Relaxed structures from a DFT study of these cases:
- MoF6 adsorbed on a full inhibitor layer of aniline (bound by aniline → C6H6N* + ½ H2; 4.5 per nm²) on bare TiN(100)
- the reaction MoF6 → MoF5* + F* at a full inhibitor layer of aniline (bound by aniline → C6H6N* + ½ H2; 4.5 per nm²) on bare TiN(100)
- the reaction MoF6 → MoF6* (between the inhibitors) at a full inhibitor layer of aniline (bound by aniline → C6H6N* + ½ H2; 4.5 per nm²) on bare TiN(100)
- the reaction [C6H5N]H* + MoF6 → [C6H5N]MoF5* + HF at a full inhibitor layer of aniline (bound by aniline → C6H6N* + ½ H2; 4.5 per nm²) on bare TiN(100)
- MoF6 adsorbed on a full inhibitor layer of aniline (bound by aniline → C6H6N* + ½ H2; 4.5 per nm²), less one molecule per cell, on bare TiN(100)
- the reaction MoF6 → MoF5* + F* at a full inhibitor layer of aniline (bound by aniline → C6H6N* + ½ H2; 4.5 per nm²), less one molecule per cell, on bare TiN(100)
- the reaction MoF6 → MoF6* (between the inhibitors) at a full inhibitor layer of aniline (bound by aniline → C6H6N* + ½ H2; 4.5 per nm²), less one molecule per cell, on bare TiN(100)
- the reaction [C6H5N]H* + MoF6 → [C6H5N]MoF5* + HF at a full inhibitor layer of aniline (bound by aniline → C6H6N* + ½ H2; 4.5 per nm²), less one molecule per cell, on bare TiN(100)

They can include metastable forms and reference structures, such as a clean host or a free molecule. Learned potentials proposed many of the starting structures, and made any amorphous part.

A slab (C42F5H41MoN87Ti80, net moment 1.9 μB), relaxed in r2SCAN+rVV10 with the first 80 atoms held:
256
Lattice="13.3585 0 0 0 13.3585 0 0 0 27.5" pbc="T T F"
N 0 0 6
N 6.679 0 6
Ti 4.676 0.668 6
Ti 11.355 0.668 6
N 2.672 1.336 6
N 9.351 1.336 6
Ti 0.668 2.004 6
Ti 7.347 2.004 6
N 5.343 2.672 6
N 12.023 2.672 6
Ti 3.34 3.34 6
Ti 10.019 3.34 6
N 1.336 4.008 6
N 8.015 4.008 6
Ti 6.011 4.676 6
Ti 12.691 4.676 6
N 4.008 5.343 6
N 10.687 5.343 6
Ti 2.004 6.011 6
Ti 8.683 6.011 6
N 0 6.679 6
N 6.679 6.679 6
Ti 4.676 7.347 6
Ti 11.355 7.347 6
N 2.672 8.015 6
N 9.351 8.015 6
Ti 0.668 8.683 6
Ti 7.347 8.683 6
N 5.343 9.351 6
N 12.023 9.351 6
Ti 3.34 10.019 6
Ti 10.019 10.019 6
N 1.336 10.687 6
N 8.015 10.687 6
Ti 6.011 11.355 6
Ti 12.691 11.355 6
N 4.008 12.023 6
N 10.687 12.023 6
Ti 2.004 12.691 6
Ti 8.683 12.691 6
Ti 0 0 8.112
Ti 6.679 0 8.112
N 4.676 0.668 8.112
N 11.355 0.668 8.112
Ti 2.672 1.336 8.112
Ti 9.351 1.336 8.112
N 0.668 2.004 8.112
N 7.347 2.004 8.112
Ti 5.343 2.672 8.112
Ti 12.023 2.672 8.112
N 3.34 3.34 8.112
N 10.019 3.34 8.112
Ti 1.336 4.008 8.112
Ti 8.015 4.008 8.112
N 6.011 4.676 8.112
N 12.691 4.676 8.112
Ti 4.008 5.343 8.112
Ti 10.687 5.343 8.112
N 2.004 6.011 8.112
N 8.683 6.011 8.112
Ti 0 6.679 8.112
Ti 6.679 6.679 8.112
N 4.676 7.347 8.112
N 11.355 7.347 8.112
Ti 2.672 8.015 8.112
Ti 9.351 8.015 8.112
N 0.668 8.683 8.112
N 7.347 8.683 8.112
Ti 5.343 9.351 8.112
Ti 12.023 9.351 8.112
N 3.34 10.019 8.112
N 10.019 10.019 8.112
Ti 1.336 10.687 8.112
Ti 8.015 10.687 8.112
N 6.011 11.355 8.112
N 12.691 11.355 8.112
Ti 4.008 12.023 8.112
Ti 10.687 12.023 8.112
N 2.004 12.691 8.112
N 8.683 12.691 8.112
N 0 0.004 10.237
N 6.674 0.004 10.249
Ti 11.347 0.65 10.237
Ti 4.687 0.668 10.228
N 9.348 1.333 10.239
Ti 0.688 2.029 10.215
Ti 7.337 1.997 10.233
N 12.018 2.676 10.245
Ti 3.326 3.357 10.226
Ti 9.991 3.362 10.234
Ti 6.041 4.677 10.238
Ti 12.724 4.685 10.229
Ti 1.973 6.002 10.224
Ti 8.642 5.999 10.226
Ti 4.703 7.322 10.224
Ti 11.38 7.325 10.223
N 2.682 8.007 10.235
N 9.358 8.013 10.246
Ti 0.678 8.677 10.224
Ti 7.345 8.691 10.219
N 12.018 9.346 10.241
N 5.336 9.359 10.242
Ti 3.308 10.034 10.229
Ti 9.997 10.051 10.222
Ti 12.726 11.336 10.221
Ti 6.043 11.373 10.224
N 4.014 12.023 10.243
N 10.691 12.021 10.243
Ti 1.998 12.681 10.223
Ti 8.652 12.68 10.226
N 2.677 1.334 10.255
N 5.338 2.677 10.275
N 1.338 4.01 10.253
N 8.012 3.998 10.26
N 4.01 5.346 10.26
N 10.684 5.344 10.252
N 0 6.683 10.255
N 6.68 6.686 10.253
N 1.338 10.683 10.255
N 8.015 10.686 10.256
Ti 9.353 1.341 12.228
Ti 12.026 2.658 12.228
Ti 2.656 8.022 12.232
Ti 9.354 8.037 12.228
Ti 12.036 9.344 12.231
Ti 5.357 9.352 12.226
Ti 13.352 13.348 12.22
N 4.675 0.664 12.302
N 0.641 1.982 12.308
N 7.35 1.98 12.3
N 3.332 3.343 12.254
N 6.012 4.686 12.289
N 12.696 4.662 12.348
Ti 10.674 5.355 12.266
N 2.003 6.041 12.3
N 8.701 6.011 12.315
N 11.331 7.348 12.323
N 0.675 8.682 12.304
N 7.352 8.708 12.301
N 3.349 10.02 12.339
N 10.045 10.01 12.315
N 5.997 11.341 12.335
Ti 4.001 12.02 12.252
Ti 10.706 12.002 12.283
N 1.998 12.693 12.339
N 8.679 12.705 12.305
N 11.357 0.672 12.39
Ti 2.645 1.331 12.363
Ti 5.326 2.658 12.368
N 10.019 3.338 12.376
Ti 4.024 5.376 12.371
N 4.681 7.361 12.351
N 12.692 11.352 12.354
Ti 8.016 3.978 12.511
Ti 6.7 6.708 12.513
Ti 13.335 6.675 12.527
Ti 1.346 10.674 12.541
Ti 8.036 10.694 12.508
Ti 1.347 4.017 12.554
Ti 6.657 13.355 12.555
H 9.919 12.663 14.154
F 2.691 1.52 14.271
F 3.94 5.159 14.262
H 3.069 8.532 14.266
H 3.992 13.002 14.344
F 4.977 2.79 14.411
N 1.566 3.91 14.47
N 7.682 3.861 14.452
H 11.428 4.855 14.466
N 6.967 6.763 14.457
N 13.186 6.879 14.466
H 5.33 8.892 14.515
N 1.31 10.572 14.526
N 8.298 10.577 14.483
N 6.651 13.292 14.491
H 6.811 4.356 14.633
H 9.706 2.098 14.698
H 7.661 6.066 14.724
H 0.534 7.515 14.833
H 7.564 0.168 14.876
H 13.309 1.834 14.916
H 0.712 11.283 14.941
C 10.268 11.931 14.883
H 7.644 9.971 14.979
C 2.554 8.588 15.222
Mo 3.258 3.359 15.339
C 11.298 5.576 15.275
C 9.355 10.915 15.267
C 4.428 12.732 15.3
C 12.226 6.626 15.411
H 12.01 13.084 15.356
C 7.96 3.067 15.534
C 6.632 7.517 15.55
C 5.814 8.653 15.461
C 1.746 9.707 15.5
C 5.804 12.92 15.507
C 9.038 2.162 15.558
C 0.801 3.68 15.615
C 11.368 12.264 15.672
C -0.001 2.527 15.751
H 3.53 6.818 15.932
H 9.737 4.439 16.189
C 2.904 7.662 16.197
H 2.509 12.422 16.164
C 10.394 5.29 16.29
C 3.571 12.48 16.358
H 4.871 10.285 16.461
C 9.6 10.28 16.509
F 4.04 4.525 16.633
H 1.509 5.456 16.587
C 12.167 7.397 16.59
C 5.523 9.429 16.57
H 10.156 0.751 16.714
C 9.337 1.455 16.718
F 3.182 2.037 16.676
C 7.184 3.196 16.708
H 6.328 3.865 16.699
C 0.926 4.552 16.709
H 12.867 8.215 16.707
C 7.116 7.174 16.828
H 8.915 9.506 16.842
C 6.288 12.762 16.819
C 12.722 2.265 16.946
H 7.729 6.285 16.924
C 1.397 9.895 16.855
C 11.591 11.62 16.875
H 7.35 12.877 16.997
H 12.126 1.369 17.058
H 0.819 10.771 17.12
C 10.684 10.635 17.285
C 10.369 6.045 17.455
C 2.494 7.843 17.511
H 12.418 11.907 17.512
C 11.259 7.105 17.59
C 4.058 12.37 17.654
C 1.768 8.989 17.832
C 6.032 9.089 17.816
C 8.596 1.633 17.878
C 7.507 2.502 17.857
C 0.276 4.276 17.906
C 6.82 7.945 17.937
C 5.426 12.511 17.871
C 12.854 3.139 18.028
H 10.835 10.137 18.236
H 9.677 5.795 18.25
H 2.779 7.127 18.271
H 11.257 7.703 18.496
H 3.382 12.193 18.481
H 6.891 2.629 18.74
H 0.372 4.967 18.734
H 5.797 9.697 18.68
H 8.846 1.078 18.774
H 7.206 7.65 18.906
H 1.477 9.174 18.861
H 5.829 12.425 18.874
H 12.341 2.924 18.958
